Relaxed structures from a DFT study of these cases:
- MoO2Br2 adsorbed on a full inhibitor layer of (dimethylamino)trimethylsilane (bound by SiMe3(NMe2) → SiC5H14N* + ½ H2; 2.0 per nm²) on bare Mo(110)
- the reaction MoO2Br2 → MoO2Br* + Br* at a full inhibitor layer of (dimethylamino)trimethylsilane (bound by SiMe3(NMe2) → SiC5H14N* + ½ H2; 2.0 per nm²) on bare Mo(110)
- MoO2Br2 adsorbed on a full inhibitor layer of (dimethylamino)trimethylsilane (bound by SiMe3(NMe2) → SiC5H14N* + ½ H2; 2.0 per nm²), less one molecule per cell, on bare Mo(110)
- the reaction MoO2Br2 → MoO2Br* + Br* at a full inhibitor layer of (dimethylamino)trimethylsilane (bound by SiMe3(NMe2) → SiC5H14N* + ½ H2; 2.0 per nm²), less one molecule per cell, on bare Mo(110)

They can include metastable forms and reference structures, such as a clean host or a free molecule. Learned potentials proposed many of the starting structures, and made any amorphous part.

A slab (Br2C10H28Mo89N2O2Si2, net moment 0.7 μB), relaxed in r2SCAN+rVV10 with the first 44 atoms held:
135
Lattice="12.9631 0 0 -6.1003 11.8623 0 0 0 25" pbc="T T F"
Mo 6.482 0 6
Mo 9.15 0.539 6
Mo 11.819 1.078 6
Mo 1.525 1.618 6
Mo 4.194 2.157 6
Mo 6.863 2.696 6
Mo 9.532 3.235 6
Mo -0.762 3.774 6
Mo 1.906 4.314 6
Mo 4.575 4.853 6
Mo 7.244 5.392 6
Mo -3.05 5.931 6
Mo -0.381 6.47 6
Mo 2.288 7.01 6
Mo 4.957 7.549 6
Mo 7.625 8.088 6
Mo -2.669 8.627 6
Mo 0 9.166 6
Mo 2.669 9.706 6
Mo 5.338 10.245 6
Mo -4.957 10.784 6
Mo -2.288 11.323 6
Mo 0 0 8.223
Mo 2.669 0.539 8.223
Mo 5.338 1.078 8.223
Mo 8.007 1.618 8.223
Mo 10.676 2.157 8.223
Mo 0.381 2.696 8.223
Mo 3.05 3.235 8.223
Mo 5.719 3.774 8.223
Mo 8.388 4.314 8.223
Mo -1.906 4.853 8.223
Mo 0.763 5.392 8.223
Mo 3.431 5.931 8.223
Mo 6.1 6.47 8.223
Mo 8.769 7.01 8.223
Mo -1.525 7.549 8.223
Mo 1.144 8.088 8.223
Mo 3.813 8.627 8.223
Mo 6.482 9.166 8.223
Mo -3.813 9.706 8.223
Mo -1.144 10.245 8.223
Mo 1.525 10.784 8.223
Mo 4.194 11.323 8.223
Mo -0.753 3.769 10.438
Mo 4.581 4.828 10.438
Mo 2.289 6.999 10.448
Mo 4.971 7.507 10.416
Mo 7.616 8.118 10.412
Mo 2.634 9.729 10.44
Mo 6.473 0.01 10.454
Mo 9.146 0.539 10.477
Mo 11.81 1.09 10.468
Mo 1.534 1.629 10.472
Mo 4.193 2.134 10.466
Mo 6.886 2.704 10.468
Mo 9.54 3.233 10.461
Mo 1.926 4.335 10.494
Mo 7.259 5.394 10.472
Mo 9.892 5.919 10.465
Mo -0.388 6.466 10.477
Mo -2.679 8.612 10.474
Mo -0.01 9.174 10.456
Mo 5.349 10.271 10.458
Mo -4.943 10.795 10.48
Mo -2.28 11.32 10.457
Mo 3.822 8.638 12.401
Mo 6.14 6.472 12.52
Mo 0.049 0.099 12.577
Mo 5.33 1.093 12.579
Mo 8.045 1.595 12.563
Mo 10.692 2.162 12.585
Mo 3.056 3.325 12.607
Mo 5.685 3.783 12.575
Mo -1.967 4.837 12.583
Mo 0.763 5.419 12.58
Mo 8.786 6.987 12.615
Mo -1.586 7.585 12.631
Mo -3.85 9.717 12.582
Mo -1.132 10.23 12.553
Mo 2.681 0.523 12.722
Mo 0.414 2.692 12.678
Mo 1.126 8.077 12.674
Mo 6.489 9.172 12.664
Mo 1.5 10.754 12.702
Mo 4.267 11.321 12.707
Mo 8.322 4.255 12.753
Mo 3.523 6.002 12.943
O 4.801 9.598 13.94
C -2.753 6.394 14.35
C 1.562 3.281 14.53
H -2.112 5.456 14.538
H 2.659 3.589 14.62
Mo 2.897 8.459 14.608
O 3.648 6.648 14.723
H -2.145 7.168 14.868
H 4.923 0.446 15.023
H 1.088 4.145 15.028
N 2.812 0.641 15.101
N 8.297 4.289 15.144
H 12.612 0.168 15.181
H 4.334 2.121 15.218
H 6.609 7.041 15.245
Br 0.619 7.285 15.194
H 8.847 2.253 15.334
H 6.215 4.744 15.253
Br 2.135 10.886 15.32
H 6.633 3.023 15.392
H 10.204 3.38 15.407
H -2.687 10.496 15.366
H -4.444 10.74 15.366
C 4.163 1.084 15.511
Si 8.879 5.949 15.606
Si 1.538 1.81 15.682
C 9.167 3.229 15.714
C 6.935 4.037 15.674
C -3.493 11.161 15.697
C 7.444 7.098 15.947
H 7.807 8.13 15.914
C -0.064 0.885 15.959
H 12.078 1.606 16.027
H 4.304 0.984 16.595
H 9.105 3.217 16.809
H 6.916 4.114 16.771
H -3.475 11.21 16.796
H -0.014 0.341 16.908
H 7.062 6.905 16.955
H -2.272 5.239 17.199
C 9.769 5.82 17.257
C 2.052 2.404 17.39
H 2.933 3.049 17.363
H -2.925 6.831 17.578
H 1.232 2.995 17.81
H 9.138 5.39 18.04
H 2.246 1.583 18.086

A slab (Br2C10H28Mo89N2O2Si2), relaxed in r2SCAN+rVV10 with the first 44 atoms held:
135
Lattice="12.9631 0 0 -6.1003 11.8623 0 0 0 25" pbc="T T F"
Mo 6.482 0 6
Mo 9.15 0.539 6
Mo 11.819 1.078 6
Mo 1.525 1.618 6
Mo 4.194 2.157 6
Mo 6.863 2.696 6
Mo 9.532 3.235 6
Mo -0.762 3.774 6
Mo 1.906 4.314 6
Mo 4.575 4.853 6
Mo 7.244 5.392 6
Mo -3.05 5.931 6
Mo -0.381 6.47 6
Mo 2.288 7.01 6
Mo 4.957 7.549 6
Mo 7.625 8.088 6
Mo -2.669 8.627 6
Mo 0 9.166 6
Mo 2.669 9.706 6
Mo 5.338 10.245 6
Mo -4.957 10.784 6
Mo -2.288 11.323 6
Mo 0 0 8.223
Mo 2.669 0.539 8.223
Mo 5.338 1.078 8.223
Mo 8.007 1.618 8.223
Mo 10.676 2.157 8.223
Mo 0.381 2.696 8.223
Mo 3.05 3.235 8.223
Mo 5.719 3.774 8.223
Mo 8.388 4.314 8.223
Mo -1.906 4.853 8.223
Mo 0.763 5.392 8.223
Mo 3.431 5.931 8.223
Mo 6.1 6.47 8.223
Mo 8.769 7.01 8.223
Mo -1.525 7.549 8.223
Mo 1.144 8.088 8.223
Mo 3.813 8.627 8.223
Mo 6.482 9.166 8.223
Mo -3.813 9.706 8.223
Mo -1.144 10.245 8.223
Mo 1.525 10.784 8.223
Mo 4.194 11.323 8.223
Mo 6.474 0.038 10.427
Mo -0.759 3.764 10.403
Mo 4.978 7.534 10.441
Mo 7.607 8.106 10.427
Mo -0.013 9.18 10.443
Mo 9.154 0.554 10.473
Mo 11.828 1.096 10.456
Mo 1.537 1.625 10.457
Mo 4.191 2.149 10.467
Mo 6.886 2.722 10.472
Mo 9.532 3.245 10.471
Mo 1.907 4.311 10.488
Mo 4.581 4.836 10.456
Mo 7.252 5.397 10.476
Mo 9.886 5.924 10.464
Mo -0.383 6.481 10.476
Mo 2.285 7.001 10.461
Mo -2.68 8.614 10.466
Mo 2.664 9.707 10.465
Mo 5.338 10.248 10.469
Mo -4.942 10.789 10.475
Mo -2.284 11.313 10.452
Mo 6.098 6.479 12.547
Mo 0.062 0.09 12.563
Mo 5.363 1.063 12.55
Mo 10.771 2.235 12.564
Mo 3.039 3.251 12.624
Mo 5.722 3.743 12.597
Mo -1.919 4.879 12.591
Mo 0.703 5.38 12.57
Mo 8.784 6.994 12.621
Mo -1.549 7.6 12.613
Mo 3.804 8.586 12.562
Mo -3.875 9.693 12.583
Mo -1.128 10.198 12.555
Mo 1.478 10.742 12.586
Mo 2.736 0.497 12.701
Mo 8.097 1.574 12.672
Mo 0.455 2.7 12.714
Mo 3.451 5.975 12.655
Mo 6.434 9.225 12.673
Mo 4.305 11.449 12.725
Mo 8.34 4.226 12.76
Mo 1.169 8.121 12.756
O 4.737 9.814 13.989
O 2.661 11.814 14.003
C -2.672 6.415 14.34
H -2.017 5.482 14.526
Mo 2.64 9.775 14.522
C 1.637 2.941 14.631
H 2.697 3.32 14.741
Br 1.787 6.404 14.774
H -2.028 7.196 14.82
H 5.037 0.241 15.008
H 6.649 11.643 15
N 2.917 0.347 15.075
H 1.077 3.751 15.118
N 8.391 4.309 15.16
H -2.485 10.219 15.227
H -4.259 10.382 15.162
H 4.38 1.874 15.302
H 6.324 4.809 15.29
H 6.79 7.136 15.289
H 8.887 2.258 15.358
H 6.699 3.078 15.416
H 10.279 3.35 15.387
C 4.248 0.815 15.527
Si 9.01 5.957 15.636
C -3.338 10.822 15.561
Si 1.608 1.433 15.706
C 9.245 3.228 15.717
C 7.029 4.083 15.702
C 0.018 0.457 15.836
H 12.134 1.143 15.925
C 7.6 7.12 16.021
H 7.997 8.138 16.065
Br 1.166 9.624 16.508
H 4.384 0.649 16.603
H -3.371 10.782 16.66
H 6.906 11.695 16.736
H 9.209 3.225 16.813
H 7.02 4.151 16.799
H 7.187 6.877 17.006
H -2.112 5.195 17.168
C 9.942 5.792 17.257
C 2.04 1.906 17.472
H 2.907 2.567 17.528
H -2.722 6.793 17.581
H 1.193 2.447 17.904
H 2.227 1.039 18.111
H 9.326 5.364 18.053
